Relaxed structures from a DFT study of the aqueous equilibrium [AuBr3(H2O)] + Br⁻ ⇌ [AuBr4]⁻ + H2O

They can include metastable forms and fragments. Learned potentials proposed many of the starting structures.

A dissolved species (1 Au and 4 Br atoms, charge -1, singlet), relaxed in B3LYP-D4 in a continuum of water:
5
pbc="F F F"
Au 0 0 0
Br -0.751 -2.212 0.862
Br -1.348 -0.347 -2.065
Br 1.347 0.348 2.065
Br 0.752 2.211 -0.863

A dissolved species with 12 outer waters (1 Au, 4 Br, 24 H and 12 O atoms, charge -1, singlet), relaxed in B3LYP-D4 in a continuum of water:
41
pbc="F F F"
Au 1.003 -2.503 -1.336
Br 0.633 -4.447 0.177
Br -0.874 -3.249 -2.782
Br 2.824 -1.67 0.147
Br 1.469 -0.648 -2.916
O 3.568 2.555 1.144
H 3.575 1.835 1.792
H 2.619 2.837 1.083
O -1.461 -2.798 2.389
H -0.778 -3.258 1.869
H -2.155 -2.546 1.72
O -0.458 2.35 -3.876
H -1.007 3.132 -4.036
H 0.228 2.649 -3.231
O 3.614 1.703 -1.471
H 3.67 1.928 -0.509
H 3.265 0.796 -1.498
O -3.258 -2.091 0.509
H -2.903 -1.234 0.143
H -4.13 -1.872 0.872
O 0.942 3.23 0.698
H 0.602 2.311 0.808
H 1.03 3.336 -0.275
O 0.184 0.591 0.91
H 0.958 0.082 0.616
H -0.017 0.247 1.82
O -0.488 -0.427 3.325
H 0.268 -0.606 3.903
H -0.815 -1.318 3.039
O -2.225 0.208 -0.419
H -1.328 0.327 -0.032
H -2.108 0.215 -1.399
O -2.007 0.195 -3.168
H -1.421 0.95 -3.424
H -1.486 -0.604 -3.351
O -2.45 -4.476 4.362
H -2.102 -3.869 3.667
H -2.467 -3.94 5.168
O 1.449 3.26 -2.085
H 1.78 4.114 -2.404
H 2.259 2.702 -1.948

A dissolved species with 12 outer waters (1 Au, 4 Br, 24 H and 12 O atoms, charge -1, singlet), relaxed in B3LYP-D4 in a continuum of water:
41
pbc="F F F"
Au 0.284 -1.035 -1.749
Br 2.096 -1.868 -3.229
Br -1.054 -0.416 -3.749
Br 1.65 -1.671 0.241
Br -1.565 -0.241 -0.278
O 3.215 2.053 -3.826
H 3.587 2.945 -3.878
H 2.663 2.057 -3.003
O 1.653 1.949 -1.608
H 2.078 1.932 -0.722
H 0.932 2.621 -1.534
O -0.693 4.044 1.371
H -0.424 3.153 1.703
H -1.616 4.148 1.648
O -0.664 -2.41 2.678
H -0.267 -3.137 3.184
H -0.018 -2.222 1.969
O 2.709 1.975 0.989
H 1.861 1.767 1.451
H 3.283 1.214 1.159
O -2.522 2.55 -2.633
H -2.178 1.666 -2.856
H -3.259 2.377 -2.026
O -0.446 -0.035 4.149
H -0.532 -0.906 3.697
H 0.26 -0.16 4.801
O -0.359 3.815 -1.383
H -1.158 3.391 -1.769
H -0.54 3.9 -0.418
O -1.649 -4.203 -1.346
H -2.01 -3.981 -0.46
H -0.72 -4.47 -1.178
O 0.206 1.535 2.013
H -0.216 1.006 1.311
H 0.018 1.026 2.843
O -2.732 -3.619 1.204
H -3.435 -2.963 1.089
H -2.045 -3.158 1.737
O 1.052 -4.929 -0.894
H 1.137 -5.589 -0.189
H 1.418 -4.113 -0.508
